Relaxed surfaces of CdAl4SAs4 (Cm)

Miller indices refer to the conventional cell with roughly a = 13.4 Å, b = 4.0 Å, c = 9.9 Å, beta = 119.5°. A slab's termination, or an adsorbate's site, needn't be the most stable one. Unless it was free, the lattice is the bulk crystal's, which may come from another functional.

A (010) slab (24 Al, 24 As, 6 Cd and 6 S atoms), relaxed in r2SCAN:
60
Lattice="9.8714 0 0 3.2361 11.6702 0 0 0 24.4755" pbc="T T F"
As 7.501 7.13 6.605
As 10.338 11.58 6.905
As 4.139 2.433 7.013
As 10.5 4.651 7.027
S 4.217 9.177 7.458
Al 9.662 6.844 7.63
Cd 12.805 11.546 7.573
Al 6.383 2.024 7.732
Al 2.94 4.419 7.737
Al 6.465 8.987 7.682
Cd 6.672 5.968 8.861
Al 3.41 1.331 9.092
Al 9.922 3.565 9.142
Al 9.787 10.613 9.091
As 1.011 1.358 9.152
As 10.762 8.328 9.242
As 7.316 10.608 9.247
S 7.505 3.367 9.322
As 4.072 5.852 9.292
Al 3.332 8.143 9.268
As 7.52 7.117 11.078
As 7.333 0.003 11.17
As 4.211 2.439 11.206
As 10.605 4.737 11.211
Cd 0.071 0.164 11.262
Al 6.65 2.315 11.295
Al 3.228 4.711 11.296
Al 9.921 7.128 11.259
S 4.2 9.202 11.259
Al 6.617 9.349 11.252
Al 3.367 1.293 13.216
S 7.518 3.366 13.217
Al 9.934 3.514 13.223
Cd 6.625 6 13.213
Al 3.333 8.15 13.181
Al 9.782 10.546 13.18
As 4.016 5.838 13.305
As 10.765 8.274 13.27
As 7.287 10.572 13.265
As 0.966 1.282 13.398
As 7.39 0.017 15.184
Al 6.65 2.308 15.207
As 4.208 2.493 15.234
As 10.634 4.772 15.229
S 4.187 9.202 15.153
As 7.565 7.193 15.323
Al 6.604 9.4 15.334
Al 3.233 4.778 15.385
Al 9.964 7.166 15.384
Cd 0.118 0.133 15.614
Al 3.066 7.86 16.743
Al 9.494 10.254 16.739
Al 3.108 1.009 16.846
Al 9.783 3.152 16.793
Cd 6.251 5.711 16.903
S 7.535 3.342 17.018
As 7.183 10.486 17.449
As 10.693 8.268 17.463
As 3.784 5.745 17.571
As 0.947 1.295 17.871

A (001) slab (16 Al, 16 As, 4 Cd and 4 S atoms), relaxed in r2SCAN with the first 16 atoms held:
40
Lattice="7.0094 0 0 2.3265 7.7341 0 0 0 30.0911" pbc="T T F"
As 5.821 0.357 12.014
As 6.984 4.224 12.014
Al 3.586 1.03 12.584
Al 4.749 4.897 12.584
S 3.722 3.097 13.847
S 4.885 6.965 13.847
Cd 6.982 0.008 14.32
Cd 8.145 3.875 14.32
As 6.983 2.116 15.771
As 8.146 5.983 15.771
Al 4.704 2.802 16.017
Al 5.868 6.669 16.017
As 3.403 1.085 17.2
As 4.566 4.952 17.2
Al 1.118 1.772 17.841
Al 2.281 5.639 17.841
As 2.627 4.211 6.962
As 3.332 6.688 6.984
Al 6.152 0.126 7.901
Al 7.434 4.215 7.888
As 5.843 2.468 8.538
As 6.772 6.377 8.688
Al 3.473 3.282 9.119
Al 4.44 6.997 9.199
As 2.31 1.443 10.419
As 3.431 5.261 10.6
Al 6.956 2.133 10.78
Al 8.073 5.998 10.813
As 6.975 0.01 19.128
As 8.152 3.874 19.106
Al 4.607 0.725 19.367
Al 5.808 4.577 19.36
As 4.633 2.852 20.599
As 5.793 6.665 20.606
Al 2.375 3.504 21.198
Al 3.562 7.36 21.218
S 1.486 1.688 22.368
S 2.627 5.506 22.375
Cd 5.911 1.742 22.627
Cd 7.464 6.9 22.645

A (11-4) slab (24 Al, 24 As, 6 Cd and 6 S atoms), relaxed in r2SCAN with the first 20 atoms held:
60
Lattice="7.0094 0 0 2.3157 16.4742 0 0 0 24.7288" pbc="T T F"
As 3.403 2.433 11.238
Al 5.759 6.543 11.238
As 5.81 8.983 11.219
Al 5.857 16.456 11.349
Al 1.118 3.354 11.427
As 1.115 5.836 11.447
Al 3.575 9.854 11.356
S 3.711 12.277 11.356
Cd 8.134 13.187 11.355
As 8.136 15.743 11.496
As 4.647 5.682 13.233
Al 4.596 3.242 13.252
As 4.556 15.606 13.253
Al 6.964 0.053 13.442
Al 2.412 6.553 13.37
S 2.548 8.976 13.37
Cd 6.971 9.886 13.369
Al 4.694 13.155 13.363
As 6.962 2.535 13.461
As 6.972 12.442 13.51
As 8.185 15.588 6.853
As 5.831 9.165 7.023
As 1.346 6.254 7.063
As 3.569 12.482 7.26
S 3.614 2.215 7.499
Cd 1.34 3.792 7.711
Al 6.13 6.879 7.723
Al 8.394 13.389 7.758
Al 3.969 0.044 7.878
Al 3.793 10.136 7.854
As 4.583 5.699 9.211
Al 6.88 9.813 9.156
As 6.94 12.244 9.247
Cd 9.198 16.44 9.2
Al 4.682 3.216 9.289
Al 2.268 6.637 9.308
Al 4.704 13.109 9.293
As 6.986 2.541 9.437
As 2.248 9.121 9.442
S 4.82 15.519 9.395
As 3.453 2.367 15.223
As 3.388 12.307 15.286
Al 5.742 16.406 15.328
Al 1.236 3.295 15.38
S 1.368 5.716 15.372
As 5.754 8.967 15.481
Al 3.517 9.834 15.456
Al 8.084 13.192 15.535
As 8.114 15.679 15.453
Cd 5.603 6.385 15.658
Al 0.425 0.268 16.84
Al 4.97 13.346 16.843
Al 7.212 10.156 16.885
Al 2.716 6.768 17.036
Cd 4.748 3.531 17.106
S 7.253 2.482 17.275
As 2.32 9.114 17.442
As 4.786 15.691 17.491
As 7.062 12.454 17.657
As 4.635 5.856 18.092

A (510) slab (24 Al, 24 As, 6 Cd and 6 S atoms), relaxed in r2SCAN with the first 20 atoms held:
60
Lattice="9.8714 0 0 -3.3176 11.6606 0 0 0 24.765" pbc="T T F"
Al 0.113 0.035 11.246
As 7.595 0.043 11.232
As 0.95 2.372 11.236
Al -0.106 6.99 11.316
As 7.289 7.003 11.295
Cd 3.315 9.333 11.298
Al 3.371 2.282 11.393
Al 6.632 4.635 11.356
As 0.711 9.289 11.373
S 4.238 4.545 11.513
Cd 6.632 1.168 13.319
Al 0.113 3.531 13.266
As 7.595 3.539 13.252
As 0.95 5.869 13.257
As -2.582 10.499 13.316
Al -0.106 10.486 13.337
As 4.029 1.125 13.394
Al 3.371 5.778 13.414
Al 6.632 8.131 13.377
S 4.238 8.041 13.533
As 4.437 4.553 6.432
As 0.499 2.449 7.029
As 7.436 7.186 7.025
As 7.158 0.122 7.106
Cd 3.051 2.627 7.388
Al 6.475 4.973 7.564
S 0.884 9.363 7.609
Al 9.509 0.367 7.748
Al -0.24 7.282 7.912
Al 3.197 9.649 7.949
Cd 3.36 5.7 8.495
Al -0.049 3.446 9.187
As 4.264 8.007 9.239
Al 6.672 8.173 9.159
As -2.404 10.529 9.212
Al 6.612 1.127 9.294
As 7.328 3.497 9.308
As 0.846 5.75 9.356
Al 0.024 10.554 9.433
S 4.214 1.104 9.486
As 0.837 2.264 15.252
As 0.912 9.317 15.274
Al 3.303 2.306 15.419
As 4.036 4.636 15.448
Cd 6.643 4.749 15.355
Al 0.056 6.972 15.352
As 7.531 7.148 15.377
Al 3.344 9.161 15.547
S 4.295 11.409 15.462
Al -3.159 11.574 15.479
Al 6.508 1.318 16.7
Al -0.195 3.748 16.795
Al -0.128 10.843 16.868
Al 2.893 6.139 16.964
Cd 6.37 8.601 17.186
S 7.585 3.147 17.408
As 4.261 1.272 17.465
As 0.556 5.894 17.547
As 3.811 8.236 17.689
As -2.378 10.915 17.662
